Relaxed point defects in Zr3N4 (Pnma)

Each is one defect in a periodic cell, named by the atoms that it adds and removes. Nearby atoms may have rearranged, and its site needn't be the most stable one. Unless it was free, the lattice is the bulk crystal's, which may come from another functional.

La in place of one Zr atom (LaN48Zr35, charge +1), loosely relaxed in r2SCAN:
84
Lattice="9.7969 0 0 0 9.8461 0 0 0 10.8171" pbc="T T T"
N 8.42 0.869 0.117
N 8.41 4.133 0.169
N 8.378 7.401 0.205
N 5.985 2.551 0.304
N 5.891 5.788 0.301
N 6.003 8.998 0.303
Zr 3.822 5.781 1.01
Zr 3.94 2.524 1.053
Zr 3.982 9.022 1.079
Zr 0.658 0.798 1.32
Zr 0.674 4.078 1.379
Zr 0.675 7.365 1.408
Zr 7.566 2.457 1.607
Zr 7.489 5.714 1.644
Zr 7.49 9.002 1.719
N 2.567 0.783 2.327
N 2.581 4.116 2.335
N 2.586 7.356 2.327
N 9.714 2.439 2.415
N 9.677 5.748 2.444
N 9.688 9.041 2.428
N 4.878 5.722 2.94
N 4.856 2.45 2.989
N 4.912 8.993 2.988
N 7.463 0.828 3.111
N 7.465 4.075 3.09
N 7.463 7.359 3.099
Zr 2.639 2.444 3.747
Zr 2.636 8.978 3.765
Zr 2.629 5.707 3.866
Zr 5.555 0.811 4.061
Zr 5.562 4.113 4.066
Zr 5.581 7.336 4.109
Zr 8.767 2.399 4.398
Zr 8.731 5.693 4.413
Zr 8.755 8.984 4.432
N 1.005 2.465 4.98
N 0.996 8.898 4.998
N 0.977 5.672 5.112
N 3.424 0.793 5.194
N 3.507 4.09 5.221
N 3.532 7.321 5.193
N 6.3 5.701 5.601
N 6.271 9.012 5.616
N 6.179 2.407 5.651
N 8.728 4.019 5.716
N 8.757 7.34 5.709
N 8.819 0.771 5.778
Zr 1.233 0.782 6.181
Zr 0.958 4.031 6.448
Zr 1.017 7.333 6.433
Zr 4.221 2.446 6.716
Zr 4.207 8.936 6.733
Zr 4.193 5.706 6.773
Zr 7.078 0.785 6.941
Zr 7.123 4.073 7.012
Zr 7.191 7.373 7.054
N 2.254 8.85 7.562
N 2.081 2.505 7.661
N 2.306 5.752 7.747
N 4.995 7.359 7.814
N 4.837 0.792 7.92
N 0.743 1.863 7.898
N 4.913 4.041 7.853
N 7.294 2.397 8.45
N 0.058 4.279 8.421
N 9.756 7.402 8.386
N 7.166 5.713 8.498
N 7.258 9.085 8.47
La 2.507 0.744 9.222
Zr 2.152 7.368 9.248
Zr 2.191 4.205 9.306
Zr 9.174 2.569 9.481
Zr 9.022 5.732 9.521
Zr 9.016 8.844 9.689
Zr 6.068 0.85 9.848
Zr 5.926 4.146 9.809
Zr 5.886 7.395 9.795
N 3.894 4.136 10.513
N 3.857 7.451 10.482
N 1.426 5.768 10.65
N 1.229 8.945 10.625
N 1.339 2.594 10.667
N 4.122 0.844 10.764

La in place of one Zr atom (LaN48Zr35, atomic moments summing to 0.5 μB), loosely relaxed in r2SCAN:
84
Lattice="9.7969 0 0 0 9.8461 0 0 0 10.8171" pbc="T T T"
N 8.2 0.763 0.143
N 5.876 2.427 0.204
N 8.386 4.04 0.245
N 8.445 7.352 0.212
N 5.86 8.942 0.205
N 5.938 5.693 0.307
Zr 3.883 2.405 1.027
Zr 3.912 5.678 1.008
Zr 3.871 8.971 1.016
Zr 0.767 7.162 1.14
La 0.716 0.641 1.213
Zr 0.693 3.993 1.378
Zr 7.613 5.696 1.546
Zr 7.335 8.964 1.589
Zr 7.322 2.452 1.651
N 2.904 0.797 2.336
N 2.624 4.044 2.318
N 2.527 7.465 2.323
N 0.01 5.703 2.415
N 0.173 2.444 2.734
N 5.205 2.497 2.761
N 5.088 8.961 2.828
N 4.829 5.762 2.975
N 7.53 0.781 3.073
N 7.531 4.122 3.112
N 7.562 7.377 3.068
N 0.395 1.211 3.424
Zr 2.337 2.364 3.771
Zr 2.637 5.72 3.79
Zr 2.701 9.019 3.881
Zr 5.527 0.82 3.955
Zr 5.58 4.112 4.024
Zr 5.653 7.362 4.062
Zr 8.772 5.769 4.355
Zr 8.749 9.165 4.394
Zr 8.705 2.459 4.518
N 0.994 9.037 5.026
N 1.014 5.774 5.077
N 3.521 0.823 5.168
N 3.522 4.119 5.179
N 3.529 7.412 5.156
N 0.996 2.55 5.379
N 6.299 2.45 5.566
N 6.29 5.76 5.596
N 8.774 7.444 5.646
N 6.263 9.028 5.583
N 8.752 4.187 5.746
N 8.738 0.798 5.857
Zr 1.003 7.403 6.371
Zr 0.98 0.813 6.468
Zr 0.985 4.198 6.507
Zr 4.137 2.462 6.671
Zr 4.195 5.695 6.717
Zr 4.228 8.99 6.73
Zr 7.018 0.817 6.956
Zr 7.112 4.094 6.983
Zr 7.223 7.375 6.987
N 2.291 5.711 7.703
N 2.296 8.986 7.655
N 4.849 0.816 7.846
N 2.34 2.45 7.769
N 4.943 4.082 7.793
N 4.855 7.36 7.861
N 9.732 7.321 8.272
N 0.018 4.054 8.43
N 0.128 0.786 8.482
N 7.192 2.433 8.459
N 7.178 5.725 8.487
N 7.18 9 8.451
Zr 2.349 0.784 9.108
Zr 2.359 7.354 9.13
Zr 2.231 4.038 9.266
Zr 9.081 5.698 9.422
Zr 9.078 8.954 9.423
Zr 9.04 2.41 9.501
Zr 5.896 7.306 9.745
Zr 5.942 0.768 9.774
Zr 5.906 4.068 9.759
N 3.856 0.762 10.513
N 3.893 4.078 10.498
N 3.887 7.288 10.509
N 1.419 8.775 10.48
N 1.397 2.532 10.606
N 1.381 5.677 10.627

La in place of one Zr atom (LaN96Zr71, charge -1), loosely relaxed in r2SCAN:
168
Lattice="-9.7969 -9.8461 0 9.7969 -9.8461 0 -9.7969 0 10.8171" pbc="T T T"
N -1.396 -15.582 0.204
N -1.443 -12.32 0.213
N -1.425 -9.025 0.209
N 8.373 -9.025 0.192
N -1.442 -5.73 0.213
N -1.397 -2.469 0.204
N -3.912 -13.952 0.305
N -3.906 -10.667 0.319
N 5.941 -10.716 0.325
N -3.907 -7.383 0.319
N 5.942 -7.333 0.327
N -3.912 -4.098 0.305
Zr -5.964 -13.948 1.006
Zr 3.833 -13.949 1.006
Zr -5.955 -10.667 1.015
Zr -5.956 -7.383 1.015
Zr 3.907 -10.702 1.098
Zr 3.909 -7.349 1.1
Zr 0.663 -15.576 1.35
Zr -9.125 -9.029 1.344
Zr 0.664 -2.481 1.349
Zr 0.659 -12.289 1.369
Zr 0.663 -9.028 1.361
Zr 0.659 -5.767 1.37
Zr -2.246 -17.226 1.607
Zr -2.282 -13.946 1.601
Zr -2.276 -10.669 1.603
Zr -2.276 -7.39 1.602
Zr -2.282 -4.114 1.6
Zr -2.249 -0.834 1.607
N -7.227 -12.314 2.32
N 2.561 -12.305 2.348
N -7.231 -9.026 2.319
N -7.228 -5.738 2.321
N 2.562 -5.746 2.347
N -0.065 -17.234 2.428
N -0.082 -13.967 2.449
N -9.862 -10.665 2.429
N 2.543 -9.026 2.38
N -0.082 -4.086 2.45
N -0.081 -10.658 2.459
N -0.08 -7.395 2.46
N -4.955 -17.235 3.032
N -4.949 -13.96 2.961
N -4.964 -10.668 2.968
N 4.843 -10.661 3.03
N -4.965 -7.383 2.969
N -4.95 -4.09 2.961
N -2.335 -18.872 3.083
N -2.333 -15.592 3.095
N -2.336 -12.306 3.093
N -2.342 -9.025 3.101
N -2.336 -5.746 3.093
N -2.333 -2.46 3.095
Zr -7.167 -13.95 3.822
Zr -7.177 -10.667 3.803
Zr 2.632 -10.66 3.849
Zr -7.176 -7.381 3.804
Zr 2.632 -7.39 3.849
Zr -7.166 -4.099 3.822
Zr -4.192 -18.87 4.117
Zr -4.216 -15.579 4.091
Zr -4.238 -12.311 4.057
Zr -4.243 -9.024 4.063
Zr -4.238 -5.737 4.057
Zr -4.216 -2.469 4.091
Zr -1.059 -13.943 4.401
Zr -10.857 -10.682 4.388
Zr -1.067 -10.662 4.412
Zr -10.857 -7.371 4.389
Zr -1.068 -7.39 4.412
Zr -1.06 -4.109 4.4
N -8.799 -13.967 5.098
N 0.999 -13.932 5.099
N -8.811 -10.675 5.077
N 0.991 -10.659 5.122
N -8.811 -7.379 5.077
N 0.991 -7.394 5.122
N -6.302 -15.591 5.23
N -6.298 -12.322 5.188
N -6.323 -9.026 5.198
N 3.496 -9.026 5.245
N -6.299 -5.729 5.187
N -6.301 -2.459 5.231
N -3.482 -17.226 5.634
N -3.502 -13.949 5.609
N -13.279 -10.671 5.634
N -3.515 -10.658 5.612
N -3.515 -7.393 5.612
N -3.502 -4.102 5.609
N -10.819 -12.312 5.71
N -1.024 -12.302 5.716
N -10.821 -9.026 5.662
N -1.034 -9.025 5.742
N -10.819 -5.739 5.709
N -1.025 -5.748 5.716
Zr -8.762 -15.59 6.427
Zr -8.756 -12.314 6.425
Zr 1.035 -12.307 6.427
Zr -8.804 -9.026 6.374
Zr 1.036 -9.025 6.44
Zr -8.756 -5.737 6.424
Zr -5.601 -10.701 6.733
Zr -5.601 -7.354 6.734
Zr -5.558 -17.241 6.782
Zr -5.588 -13.969 6.764
Zr -5.589 -4.086 6.764
Zr -5.558 -0.814 6.782
Zr -2.625 -15.59 7.024
Zr -12.422 -12.309 7.024
Zr -2.655 -12.308 7.009
Zr -2.672 -9.027 7.013
Zr -2.655 -5.745 7.009
Zr -12.349 -9.026 7.075
N -7.514 -10.859 7.612
N -7.513 -7.191 7.61
N -7.474 -17.242 7.739
N -7.493 -13.988 7.733
N -7.493 -4.063 7.734
N -7.473 -0.81 7.739
N -4.832 -12.318 7.823
N -4.831 -5.734 7.822
N -4.848 -15.585 7.865
N -14.621 -9.026 7.872
N -4.962 -9.026 7.926
N -4.848 -2.467 7.865
N -9.923 -9.024 8.274
N -9.762 -15.6 8.378
N -9.797 -12.338 8.372
N 0.05 -9.025 8.391
N -9.796 -5.711 8.37
N -9.762 -2.449 8.378
N -12.392 -13.962 8.505
N -2.596 -13.934 8.505
N -12.401 -10.688 8.525
N -2.597 -10.656 8.5
N -12.402 -7.361 8.525
N -2.597 -7.394 8.5
Zr -7.55 -15.607 9.228
Zr -7.595 -12.358 9.246
Zr -17.345 -9.022 9.237
La -7.369 -9.022 9.175
Zr -7.595 -5.686 9.245
Zr -7.55 -2.436 9.229
Zr -10.489 -17.23 9.472
Zr -10.506 -13.965 9.484
Zr -10.477 -10.672 9.472
Zr -0.693 -10.662 9.472
Zr -10.476 -7.374 9.473
Zr -10.506 -4.082 9.483
Zr -13.652 -12.304 9.818
Zr -3.879 -12.317 9.797
Zr -13.654 -9.026 9.826
Zr -13.653 -5.749 9.818
Zr -3.88 -5.736 9.796
Zr -3.823 -9.026 9.872
N -5.919 -15.593 10.517
N -15.715 -12.306 10.516
N -5.929 -12.296 10.507
N -15.712 -9.026 10.523
N -5.93 -5.759 10.507
N -8.406 -17.24 10.619
N -8.408 -13.975 10.624
N -18.203 -10.658 10.619
N -8.409 -4.076 10.624
N -8.498 -10.773 10.661
N -8.502 -7.278 10.662
N -5.768 -9.025 10.76
